Relaxed surfaces of Zr6CN5 (C2/m)

Miller indices refer to the conventional cell with roughly a = 5.7 Å, b = 9.8 Å, c = 5.7 Å, beta = 109.4°. A slab's termination, or an adsorbate's site, needn't be the most stable one. Unless it was free, the lattice is the bulk crystal's, which may come from another functional.

A (131) slab (4 C, 20 N and 24 Zr atoms), relaxed in r2SCAN:
48
Lattice="7.2879 0 0 -2.9155 8.7425 0 0 0 21.9633" pbc="T T F"
N 2.172 0.715 7.536
N 6.554 2.164 7.502
C 3.642 3.645 7.467
N 0.732 5.112 7.535
N -2.189 6.576 7.542
N 2.204 8.014 7.52
Zr 7.277 0.012 7.65
Zr 4.358 1.476 7.644
Zr 1.47 2.92 7.638
Zr 5.819 4.35 7.645
Zr 2.925 5.804 7.64
Zr 0.003 7.283 7.635
N 7.284 0.006 9.73
N 4.378 1.463 9.744
N 1.452 2.916 9.728
N 5.828 4.365 9.745
N 2.915 5.825 9.733
C -0.001 7.284 9.756
Zr 2.197 0.71 9.901
Zr -0.729 2.185 9.89
Zr 3.636 3.648 9.89
Zr 0.723 5.122 9.901
Zr -2.174 6.563 9.897
Zr 2.172 8.001 9.899
Zr 7.277 0.021 12.063
Zr 4.386 1.472 12.064
Zr 1.444 2.911 12.066
Zr 5.835 4.352 12.063
Zr 2.922 5.825 12.073
Zr -0.001 7.289 12.073
N 2.189 0.725 12.233
C -0.729 2.19 12.207
N 3.643 3.649 12.23
N 0.73 5.109 12.218
N -2.181 6.558 12.235
N 2.18 8.011 12.219
Zr 2.197 0.72 14.313
Zr 6.555 2.191 14.328
Zr 3.633 3.669 14.324
Zr 0.739 5.124 14.318
Zr 5.088 6.554 14.325
Zr 2.2 7.997 14.319
N 0.014 0.016 14.427
N 4.354 1.46 14.444
N 1.459 2.898 14.422
N 5.826 4.361 14.428
C 2.916 5.829 14.496
N 0.004 7.31 14.462

A (131) slab with CO added as an adsorbate (5 C, 20 N, 1 O and 24 Zr atoms), relaxed in r2SCAN with the first 24 atoms held:
50
Lattice="7.2879 0 0 -2.9155 8.7425 0 0 0 21.9633" pbc="T T F"
C 3.642 3.645 6.217
N 2.172 0.715 6.286
N 6.554 2.164 6.252
N 0.732 5.112 6.285
N -2.189 6.576 6.292
N 2.204 8.014 6.27
Zr 7.277 0.012 6.4
Zr 4.358 1.476 6.394
Zr 1.47 2.92 6.388
Zr 5.819 4.35 6.395
Zr 2.925 5.804 6.39
Zr 0.003 7.283 6.385
N 7.284 0.006 8.48
N 4.378 1.463 8.494
N 1.452 2.916 8.478
N 5.828 4.365 8.495
N 2.915 5.825 8.483
C -0.001 7.284 8.506
Zr -0.729 2.185 8.64
Zr 3.636 3.648 8.64
Zr -2.174 6.563 8.647
Zr 2.172 8.001 8.649
Zr 2.197 0.71 8.651
Zr 0.723 5.122 8.651
Zr 4.392 1.472 10.827
Zr 1.456 2.915 10.824
Zr 5.816 4.363 10.832
Zr 2.922 5.801 10.848
Zr 0.001 7.262 10.842
Zr 4.362 8.741 10.82
C -0.72 2.188 10.946
N 2.199 0.713 10.985
N 3.646 3.611 11.004
N 0.712 5.095 10.974
N -2.154 6.579 11.011
N 2.175 8.015 11.01
C 2.854 5.801 12.929
N 0.048 0.056 13.104
Zr 2.199 0.701 13.069
Zr -0.712 2.175 13.066
N 1.461 2.877 13.149
Zr 0.722 5.087 13.13
N 4.371 1.445 13.194
Zr 3.651 3.673 13.227
N -1.438 4.354 13.165
Zr 5.025 6.536 13.238
N -0.006 7.291 13.235
Zr 2.247 7.998 13.22
C 3.062 5.621 14.341
O 3.366 6.902 14.889

A (131) slab with CO added as an adsorbate (5 C, 20 N, 1 O and 24 Zr atoms), relaxed in r2SCAN with the first 24 atoms held:
50
Lattice="7.2879 0 0 -2.9155 8.7425 0 0 0 21.9633" pbc="T T F"
C 3.642 3.645 6.217
N 2.172 0.715 6.286
N 6.554 2.164 6.252
N 0.732 5.112 6.285
N -2.189 6.576 6.292
N 2.204 8.014 6.27
Zr 7.277 0.012 6.4
Zr 4.358 1.476 6.394
Zr 1.47 2.92 6.388
Zr 5.819 4.35 6.395
Zr 2.925 5.804 6.39
Zr 0.003 7.283 6.385
N 7.284 0.006 8.48
N 4.378 1.463 8.494
N 1.452 2.916 8.478
N 5.828 4.365 8.495
N 2.915 5.825 8.483
C -0.001 7.284 8.506
Zr -0.729 2.185 8.64
Zr 3.636 3.648 8.64
Zr -2.174 6.563 8.647
Zr 2.172 8.001 8.649
Zr 2.197 0.71 8.651
Zr 0.723 5.122 8.651
Zr 0.006 0.028 10.836
Zr 4.368 1.464 10.836
Zr 1.453 2.89 10.838
Zr -1.447 4.353 10.806
Zr 2.918 5.826 10.82
Zr -0.013 7.313 10.844
N 2.184 0.728 10.916
C 6.554 2.188 10.95
N 0.731 5.112 10.95
N 3.648 3.649 10.977
N -2.187 6.558 10.979
N 2.181 8.012 10.959
N 7.266 0.002 13.147
Zr 6.549 2.188 13.08
N 1.453 2.933 13.139
Zr 3.632 3.669 13.08
Zr 0.737 5.12 13.06
Zr 5.088 6.555 13.079
Zr 2.2 7.998 13.07
Zr 2.19 0.722 13.166
N 4.386 1.469 13.165
N 5.825 4.365 13.171
C 2.915 5.827 13.233
N 0.011 7.276 13.18
C 2.087 0.765 15.497
O 1.999 0.791 16.641

A (131) slab (4 C, 20 N and 24 Zr atoms), relaxed in HSE06+D4 with the first 24 atoms held:
48
Lattice="7.2879 0 0 -2.9155 8.7425 0 0 0 21.9633" pbc="T T F"
C 3.642 3.645 6.217
N 2.172 0.715 6.286
N 6.554 2.164 6.252
N 0.732 5.112 6.285
N -2.189 6.576 6.292
N 2.204 8.014 6.27
Zr 7.277 0.012 6.4
Zr 4.358 1.476 6.394
Zr 1.47 2.92 6.388
Zr 5.819 4.35 6.395
Zr 2.925 5.804 6.39
Zr 0.003 7.283 6.385
N 7.284 0.006 8.48
N 4.378 1.463 8.494
N 1.452 2.916 8.478
N 5.828 4.365 8.495
N 2.915 5.825 8.483
C -0.001 7.284 8.506
Zr -0.729 2.185 8.64
Zr 3.636 3.648 8.64
Zr -2.174 6.563 8.647
Zr 2.172 8.001 8.649
Zr 2.197 0.71 8.651
Zr 0.723 5.122 8.651
Zr 7.274 0.024 10.781
Zr 4.385 1.474 10.784
Zr 1.442 2.913 10.785
Zr -1.451 4.351 10.785
Zr 2.919 5.823 10.791
Zr -0.001 7.287 10.796
N 2.188 0.723 10.928
C -0.729 2.188 10.911
N 3.64 3.649 10.927
N 0.731 5.111 10.919
N -2.185 6.558 10.928
N 2.18 8.01 10.916
Zr 2.196 0.72 12.996
Zr 6.553 2.189 13.02
Zr 3.634 3.674 13.007
Zr 0.741 5.125 13.005
Zr 5.085 6.551 13.005
Zr 2.199 7.993 13.002
N 0.016 0.017 13.121
N 4.352 1.459 13.135
N 1.457 2.895 13.115
N 5.829 4.359 13.125
C 2.915 5.828 13.186
N 0.001 7.311 13.151

A (131) slab with CO added as an adsorbate (5 C, 20 N, 1 O and 24 Zr atoms), relaxed in HSE06+D4 with the first 24 atoms held:
50
Lattice="7.2879 0 0 -2.9155 8.7425 0 0 0 21.9633" pbc="T T F"
C 3.642 3.645 6.217
N 2.172 0.715 6.286
N 6.554 2.164 6.252
N 0.732 5.112 6.285
N -2.189 6.576 6.292
N 2.204 8.014 6.27
Zr 7.277 0.012 6.4
Zr 4.358 1.476 6.394
Zr 1.47 2.92 6.388
Zr 5.819 4.35 6.395
Zr 2.925 5.804 6.39
Zr 0.003 7.283 6.385
N 7.284 0.006 8.48
N 4.378 1.463 8.494
N 1.452 2.916 8.478
N 5.828 4.365 8.495
N 2.915 5.825 8.483
C -0.001 7.284 8.506
Zr -0.729 2.185 8.64
Zr 3.636 3.648 8.64
Zr -2.174 6.563 8.647
Zr 2.172 8.001 8.649
Zr 2.197 0.71 8.651
Zr 0.723 5.122 8.651
Zr 7.282 0.008 10.785
Zr 4.386 1.482 10.794
Zr 1.449 2.913 10.798
Zr 5.821 4.354 10.811
Zr 2.92 5.787 10.802
Zr 0.002 7.258 10.811
N 2.199 0.712 10.936
C -0.719 2.184 10.907
N 0.712 5.095 10.93
N 3.643 3.611 10.965
N -2.164 6.579 10.955
N 2.177 8.01 10.966
C 2.837 5.806 12.888
Zr 2.203 0.698 13.005
Zr -0.711 2.165 13.011
Zr 0.703 5.081 13.04
N 0.053 0.056 13.063
N 4.367 1.45 13.141
N 1.46 2.869 13.095
N -1.428 4.343 13.102
Zr 5.033 6.55 13.135
Zr 2.254 7.995 13.139
Zr 3.656 3.682 13.165
N -0.008 7.293 13.174
C 3.143 5.609 14.269
O 3.355 6.856 14.838
